Relaxed point defects in As2CdMg2 (P63mc)

Each is one defect in a periodic cell, named by the atoms that it adds and removes. Nearby atoms may have rearranged, and its site needn't be the most stable one. Unless it was free, the lattice is the bulk crystal's, which may come from another functional.

One Mg vacancy (As28Cd14Mg27), relaxed in r2SCAN:
69
Lattice="-8.7518 -7.5793 0 10.9398 -3.7897 0 0 0 14.7736" pbc="T T T"
As -4.43 -7.58 0.009
As -2.188 -3.79 0.002
As 2.216 -3.836 0.009
As 6.59 -3.743 0.009
Mg 8.749 -5.079 1.05
Mg -4.352 -5.042 1.05
Mg -0.022 -5.038 1.05
Mg -2.232 -8.806 1.052
Mg 4.429 -5.033 1.052
Mg 2.178 -1.319 1.052
Cd 2.199 -11.209 2.826
Cd 0.133 -7.669 2.826
Cd 4.232 -7.65 2.826
Cd -4.387 -7.58 3.196
Cd -2.188 -3.79 3.233
Cd 2.194 -3.799 3.196
Cd 6.569 -3.78 3.196
As -2.129 -8.797 3.664
As 0.001 -5.14 3.655
As 4.385 -5.127 3.664
As -4.452 -5.01 3.655
As 8.827 -5.008 3.655
As 2.119 -1.235 3.664
As 2.188 -8.843 3.772
Mg -2.155 -8.834 6.217
Mg 0.015 -5.094 6.209
Mg 4.367 -5.086 6.217
Mg -4.419 -5.045 6.209
Mg 8.78 -5.019 6.209
Mg 2.164 -1.239 6.217
Mg 2.188 -8.843 6.279
As -4.393 -7.576 7.398
As -2.188 -3.79 7.369
As 2.194 -3.806 7.398
As 6.575 -3.776 7.398
As -0.007 -7.577 7.469
As 4.381 -7.574 7.469
As 0.002 -0.007 7.469
Mg 4.376 -2.526 8.448
Mg -0.007 -10.111 8.52
Mg -6.556 -6.32 8.52
Mg -2.215 -6.312 8.453
Mg 2.187 -6.308 8.52
Mg 6.581 -6.295 8.453
Mg 0.01 -2.552 8.453
Cd -0.008 -7.577 10.538
Cd 4.383 -7.573 10.538
Cd -2.188 -3.79 10.49
Cd 0.002 -0.009 10.538
Cd -4.406 -7.567 10.586
Cd 2.192 -3.822 10.586
Cd 6.589 -3.77 10.586
As -2.203 -6.309 11.063
As 6.578 -6.306 11.063
As 0.001 -2.543 11.063
As 4.376 -2.526 11.064
As 0.022 -10.095 11.159
As -6.585 -6.303 11.159
As 2.187 -6.341 11.159
Mg -2.225 -6.309 13.649
Mg 6.588 -6.288 13.649
Mg 0.012 -2.562 13.649
Mg 4.376 -2.526 13.651
Mg 0.136 -10.017 13.795
Mg 2.197 -6.478 13.795
Mg -6.709 -6.243 13.795
As -0.111 -7.511 14.757
As 4.49 -7.517 14.757
As -0.003 -0.13 14.757
